Relaxed structures from a DFT study of an O vacancy near the interface of amorphous HfO2 on amorphous In3GaZn2O8

They can include metastable forms and reference structures, such as a clean host or a free molecule. Learned potentials proposed many of the starting structures, and made any amorphous part.

A reaction's end (Ga10H2Hf40In30O159Zn20, charge +2), relaxed in HSE06:
261
Lattice="11 0 0 0 11 0 0 0 26.6804" pbc="T T T"
O 4.325 5.778 0.315
In 1.719 9.26 0.302
O 5.098 10.991 0.531
O 3.474 8.282 0.722
Ga 0.819 4.073 0.77
O 10.495 5.377 0.89
In 9.631 1.809 0.981
Zn 5.068 1.852 1.129
O 0.407 7.773 1.123
O 7.041 5.275 1.394
Zn 6.894 7.359 1.418
O 8.851 7.343 1.542
O 7.454 9.677 1.485
In 9.624 9.378 1.814
O 0.579 2.589 1.912
O 0.711 10.189 1.942
O 1.931 5.053 1.983
In 4.839 9.503 1.986
In 1.853 0.941 2.105
In 3.663 6.506 2.108
In 8.894 5.265 2.344
Zn 7.23 0.375 2.403
Zn 5.944 4.106 2.42
Ga 0.742 6.458 2.415
O 9.25 0.395 2.493
O 3.56 2.131 2.454
O 6.446 2.252 2.527
O 5.385 7.606 2.75
O 9.167 3.204 2.769
O 3.118 10.387 2.97
Zn 3.038 3.806 3.292
O 2.131 7.341 3.275
O 4.616 5.02 3.428
O 10.494 5.954 3.649
O 5.767 10.666 3.58
In 1.545 9.217 3.752
Zn 4.242 0.839 3.863
O 10.259 9.081 3.9
Zn 7.774 2.444 3.979
In 10.994 3.379 4.001
O 7.897 5.621 4.228
O 0.688 1.272 4.267
In 9.95 0.112 4.53
In 5.759 6.567 4.66
In 9.225 7.374 4.683
O 1.851 3.957 4.776
O 8.008 0.662 4.934
O 7.266 8.081 4.873
In 6.628 9.912 5.362
O 3.473 1.323 5.505
O 9.798 3.669 5.642
O 7.069 3.085 5.681
O 3.836 6.887 5.701
Ga 8.085 4.651 5.847
O 1.854 9.221 5.795
In 1.531 1.186 6.247
In 2.6 5.245 6.225
O 6.316 5.492 6.337
O 4.735 9.699 6.356
O 10.678 0.049 6.518
O 9.885 7.936 6.549
Ga 3.373 8.436 6.573
Ga 4.245 0.402 6.914
In 7.619 1.421 6.947
Zn 5.502 3.58 6.862
Zn 0.299 9.176 6.972
O 7.451 10.361 7.218
O 5.563 1.558 7.403
O 8.811 5.328 7.434
O 3.823 4.222 7.488
O 1.014 5.519 7.472
In 10.561 3.981 7.666
O 2.716 0.309 7.902
O 0.844 2.273 7.918
Ga 9.148 7.059 7.941
O 9.069 2.302 8.068
Zn 6.421 6.04 8.146
O 2.908 8.089 8.344
In 10.306 0.583 8.563
O 7.544 7.567 8.744
O 6.346 4.066 8.791
O 0.482 9.759 8.859
Zn 1.452 6.706 8.971
In 7.037 9.677 9.105
O 10.417 7.029 9.282
Zn 5.415 1.316 9.415
Zn 2.122 1.971 9.366
In 4.33 4.45 9.52
In 2.599 9.842 9.504
O 4.986 10.381 9.596
O 7.281 1.22 9.735
In 8.018 3.338 9.74
O 9.046 10.049 9.737
O 10.016 4.244 9.78
O 5.305 6.405 9.771
O 3.989 2.455 9.899
O 2.687 5.642 10.228
Ga 10.501 8.802 10.25
O 10.429 1.22 10.508
O 2.314 0.464 10.747
O 1.368 8.009 10.7
Ga 9.787 5.91 10.764
In 3.775 7.285 10.854
In 6.992 7.059 10.993
O 1.64 2.975 11.176
O 7.991 5.277 11.156
O 6.627 9.073 11.171
In 8.54 0.587 11.253
O 9.156 7.666 11.306
Ga 5.146 10.138 11.548
In 10.606 3.051 11.58
O 3.556 9.144 11.607
Zn 0.744 0.394 11.833
O 8.511 2.711 11.758
In 3.549 1.927 11.931
O 10.812 9.684 12.041
O 4.032 4.048 12.135
In 2.048 4.794 12.082
O 10.891 5.258 12.133
O 5.413 0.886 12.242
O 5.277 6.762 12.491
In 1.34 8.34 12.764
Zn 8.038 4.23 12.873
O 8.088 10.717 13.044
In 9.111 8.801 13.056
O 10.796 1.512 13.151
Ga 4.983 5.1 13.25
O 2.313 6.502 13.362
O 2.595 1.02 13.569
O 5.212 9.872 13.707
O 6.404 4.11 13.813
O 1.196 3.9 13.935
O 10.681 7.571 13.867
Zn 5.819 8.036 13.93
O 7.683 7.725 14.019
Hf 6.358 0.436 14.204
O 9.254 4.647 14.33
Hf 0.062 5.657 14.308
Zn 3.377 10.385 14.3
Zn 9.75 0.707 14.663
Hf 1.148 2.03 14.667
O 2.234 8.786 14.664
O 4.331 5.299 15.002
O 5.218 1.944 15.122
Hf 3.11 6.962 15.332
O 8.042 0.511 15.395
O 0.469 10.946 15.371
Zn 8.296 6.765 15.505
O 10.37 2.409 15.704
O 4.871 7.974 15.657
Hf 5.806 3.906 15.777
O 1.51 5.843 15.865
O 2.44 2.354 16.221
O 10.027 6.021 16.18
O 5.883 10.805 16.236
Hf 9.244 3.95 16.28
O 6.988 5.453 16.338
O 3.139 10.72 16.271
O 7.504 2.835 16.469
Hf 1.401 9.721 16.583
Hf 4.32 1.229 16.855
O 7.615 7.952 17.033
O 2.439 7.807 17.249
Hf 5.778 8.939 17.165
Hf 7.74 0.927 17.332
O 4.623 3.401 17.349
O 10.784 8.32 17.376
O 0.121 4.139 17.505
Hf 0.634 6.455 17.595
O 9.437 10.682 17.567
Hf 2.018 3.333 17.873
O 8.672 4.696 18.123
Hf 7.08 6.04 18.301
Hf 9.005 8.81 18.309
O 5.906 1.277 18.368
O 5.299 7.391 18.423
O 1.313 10.728 18.406
O 4.474 9.878 18.517
O 9.175 1.986 18.616
O 7.208 10.03 18.55
O 3.306 1.917 18.704
O 2.137 5.163 18.736
Hf 10.558 0.477 19.047
O 0.794 2.22 19.133
Hf 10.084 3.788 19.281
O 6.012 4.805 19.281
Hf 3.633 8.148 19.409
Hf 5.253 3.013 19.472
O 10.698 5.884 19.482
O 8.362 7.185 19.474
O 1.525 7.758 19.803
O 10.049 9.539 19.924
Hf 5.82 10.679 20.018
Hf 2.438 0.79 20.161
O 6.843 2.482 20.565
Hf 1.525 5.831 20.622
O 3.603 6.521 20.637
O 4.475 1.054 20.744
H 8.738 1.304 20.741
O 8.714 4.443 20.657
O 2.597 9.855 20.796
O 4.936 9.012 20.892
O 0.452 0.397 20.979
H 9.254 0.927 21.14
O 0.282 3.913 21.08
Hf 9.291 6.303 21.126
O 4.324 3.696 21.176
Hf 0.659 9.114 21.215
O 7.171 10.544 21.444
O 2.289 1.993 21.818
O 0.077 7.001 21.849
Hf 7.488 3.578 22.042
O 8.077 7.586 22.107
Hf 0.36 2.239 22.27
Hf 4.364 5.516 22.256
O 6.393 5.27 22.38
O 2.212 5.608 22.517
Hf 3.849 9.177 22.639
Hf 4.202 2.168 22.699
Hf 8.183 9.495 22.688
O 1.931 8.567 22.826
O 10.225 9.431 22.776
O 8.84 5.298 23.032
O 9.073 2.604 23.13
O 4.197 0.068 23.152
O 6.248 2.372 23.26
O 4.723 7.394 23.267
O 4.058 4.061 23.655
O 0.636 0.693 23.786
Hf 7.288 6.576 23.824
Hf 1.362 6.864 23.836
O 0.57 3.294 23.91
O 8.652 10.908 24.212
O 7.281 8.626 24.278
Hf 7.591 1.647 24.641
O 3.266 1.859 24.626
Hf 9.764 4.221 24.554
Hf 10.527 10.232 24.713
O 6.164 0.2 24.933
O 10.939 5.917 24.889
O 3.742 9.219 24.86
O 5.775 5.827 25.001
O 2.814 6.293 25.033
Hf 4.152 0.126 25.301
O 8.027 3.51 25.328
O 0.599 8.501 25.253
Hf 1.227 1.847 25.383
O 8.461 6.197 25.453
Hf 3.842 4.317 25.63
Hf 4.489 7.397 25.601
Hf 7.29 9.899 26.122
O 10.865 0.511 26.24
O 10.573 3.081 26.201
O 9.29 9.142 26.2
O 2.16 3.509 26.325
Zn 6.771 4.643 26.277
Hf 10.036 7.115 26.371
O 2.401 0.309 26.537
O 5.27 3.204 26.457
O 7.984 0.982 26.585
O 6.048 8.301 26.567
